Relaxed structures from a DFT study of these cases:
- an inhibitor layer of benzotriazole (bound by benzotriazole → C6H4N3* + ½ H2) on bare Cu(111)
- a full inhibitor layer of benzotriazole (bound by benzotriazole → C6H4N3* + ½ H2) on bare Cu(111)

They can include metastable forms and reference structures, such as a clean host or a free molecule. Learned potentials proposed many of the starting structures, and made any amorphous part.

A slab (C36Cu108H24N18), relaxed in r2SCAN+rVV10 with the first 54 atoms held:
186
Lattice="13.0813 0 0 -6.5407 11.3288 0 0 0 25" pbc="T T F"
Cu 2.907 0 6
Cu 7.267 0 6
Cu 11.628 0 6
Cu 0.727 1.259 6
Cu 5.087 1.259 6
Cu 9.448 1.259 6
Cu -1.454 2.518 6
Cu 2.907 2.518 6
Cu 7.267 2.518 6
Cu 0.727 3.776 6
Cu 5.087 3.776 6
Cu 9.448 3.776 6
Cu -1.454 5.035 6
Cu 2.907 5.035 6
Cu 7.267 5.035 6
Cu -3.634 6.294 6
Cu 0.727 6.294 6
Cu 5.087 6.294 6
Cu -1.454 7.553 6
Cu 2.907 7.553 6
Cu 7.267 7.553 6
Cu -3.634 8.811 6
Cu 0.727 8.811 6
Cu 5.087 8.811 6
Cu -5.814 10.07 6
Cu -1.453 10.07 6
Cu 2.907 10.07 6
Cu 1.454 0 8.056
Cu 5.814 0 8.056
Cu 10.174 0 8.056
Cu -0.727 1.259 8.056
Cu 3.634 1.259 8.056
Cu 7.994 1.259 8.056
Cu 1.454 2.518 8.056
Cu 5.814 2.518 8.056
Cu 10.174 2.518 8.056
Cu -0.727 3.776 8.056
Cu 3.634 3.776 8.056
Cu 7.994 3.776 8.056
Cu -2.907 5.035 8.056
Cu 1.454 5.035 8.056
Cu 5.814 5.035 8.056
Cu -0.727 6.294 8.056
Cu 3.634 6.294 8.056
Cu 7.994 6.294 8.056
Cu -2.907 7.553 8.056
Cu 1.454 7.553 8.056
Cu 5.814 7.553 8.056
Cu -5.087 8.811 8.056
Cu -0.727 8.811 8.056
Cu 3.634 8.811 8.056
Cu -2.907 10.07 8.056
Cu 1.454 10.07 8.056
Cu 5.814 10.07 8.056
Cu 4.366 0.004 10.112
Cu 6.521 1.22 10.114
Cu 10.922 1.246 10.117
Cu 2.17 1.25 10.073
Cu -0.029 2.507 10.093
Cu 4.375 2.499 10.128
Cu 8.709 2.516 10.082
Cu 2.165 3.766 10.077
Cu 6.518 3.766 10.074
Cu 4.353 5.006 10.1
Cu 8.725 5.023 10.101
Cu -2.197 6.265 10.081
Cu 2.162 6.291 10.115
Cu 6.54 6.305 10.101
Cu 0.013 7.524 10.126
Cu 4.332 7.543 10.076
Cu -2.208 8.798 10.091
Cu 6.546 8.786 10.101
Cu 0.013 10.044 10.097
Cu -4.359 10.051 10.079
Cu 4.333 10.07 10.134
Cu 2.177 11.307 10.069
Cu 6.53 11.304 10.095
Cu 10.897 3.752 10.173
Cu -0.032 5.041 10.16
Cu 8.715 7.541 10.162
Cu 2.167 8.799 10.15
Cu 9.458 1.257 12.034
Cu 2.895 0.02 12.088
Cu 7.297 0.037 12.126
Cu 0.762 1.239 12.087
Cu 2.878 2.505 12.094
Cu 7.219 2.497 12.063
Cu 0.729 3.74 12.102
Cu 2.892 4.985 12.086
Cu 7.238 5.023 12.062
Cu -3.631 6.305 12.145
Cu 5.068 6.28 12.079
Cu -1.484 7.544 12.055
Cu 5.096 8.781 12.081
Cu -5.792 10.051 12.088
Cu -1.458 10.055 12.078
Cu 5.059 1.167 12.246
Cu -1.425 2.538 12.234
Cu 9.332 3.67 12.157
Cu 5.069 3.83 12.185
Cu -1.47 5.061 12.235
Cu 7.196 7.475 12.242
Cu 2.978 7.57 12.154
Cu 0.628 8.715 12.173
Cu -3.582 8.868 12.194
Cu 2.902 10.094 12.202
Cu 5.104 11.226 12.171
Cu 0.704 6.205 12.26
N 1.63 10.561 13.826
N -2.701 5.422 13.875
N 11.918 0.452 14.013
N 12.01 1.809 14.045
N 5.315 3.216 14.008
N 9.528 4.342 13.972
N 2.609 7.128 14.001
N -4.342 8.843 13.99
N 0.802 9.471 13.988
N 5.281 1.859 14.083
N 1.509 6.337 14.08
N 7.721 7.943 14.089
H 9.55 1.544 14.868
C -2.623 5.931 15.144
H -1.214 7.597 15.088
H -2.515 10.779 15.105
C 1.795 11.084 15.08
N 9.064 4.153 15.164
H 5.617 5.84 15.157
H 4.658 8.793 15.16
C -4.142 9.33 15.238
N 0.449 9.278 15.215
N 5.614 11.212 15.162
N 5.426 1.41 15.3
C -0.749 2.127 15.325
C 5.497 3.666 15.271
N 1.165 6.062 15.31
C 2.976 7.406 15.272
N 7.271 7.811 15.305
H -0.51 4.291 15.406
C 9.028 0.873 15.54
C -1.873 6.976 15.682
C -3.24 10.275 15.733
C 5.625 4.958 15.787
C 3.973 8.238 15.791
C -0.514 3.355 15.948
C 9.626 5.123 15.947
C 12.409 0.903 16.03
C 1.059 10.257 15.951
C 5.559 2.515 16.089
C 2.06 6.716 16.101
C 8.01 8.665 16.07
C 8.995 1.104 16.899
C -1.984 7.17 17.043
C 5.806 5.056 17.148
C -3.305 10.53 17.086
C 4.019 8.349 17.163
H 9.521 1.966 17.296
C -0.237 3.314 17.297
C 9.508 5.343 17.322
C 1.036 10.496 17.327
C -0.399 0.881 17.403
C -5.111 8.926 17.444
C 5.736 2.635 17.473
C 2.136 6.829 17.494
H -1.414 7.972 17.498
H -2.625 11.26 17.51
H 5.916 6.039 17.589
H 4.757 9.006 17.609
C 8.294 0.255 17.782
H -0.048 4.245 17.818
H 8.855 4.726 17.927
C -2.821 6.371 17.852
C -4.221 9.862 17.93
H 6.191 11.274 17.944
C -0.19 2.098 18.017
C 5.852 3.913 17.98
C 3.121 7.649 18.003
H 0.487 9.846 17.996
H 5.789 1.759 18.105
H 1.436 6.308 18.135
H 7.275 8.404 18.089
H 8.313 0.477 18.842
H -2.875 6.582 18.914
H 5.988 4.05 19.047
H -4.22 10.097 18.989
H 0.027 2.129 19.08
H 3.204 7.778 19.076
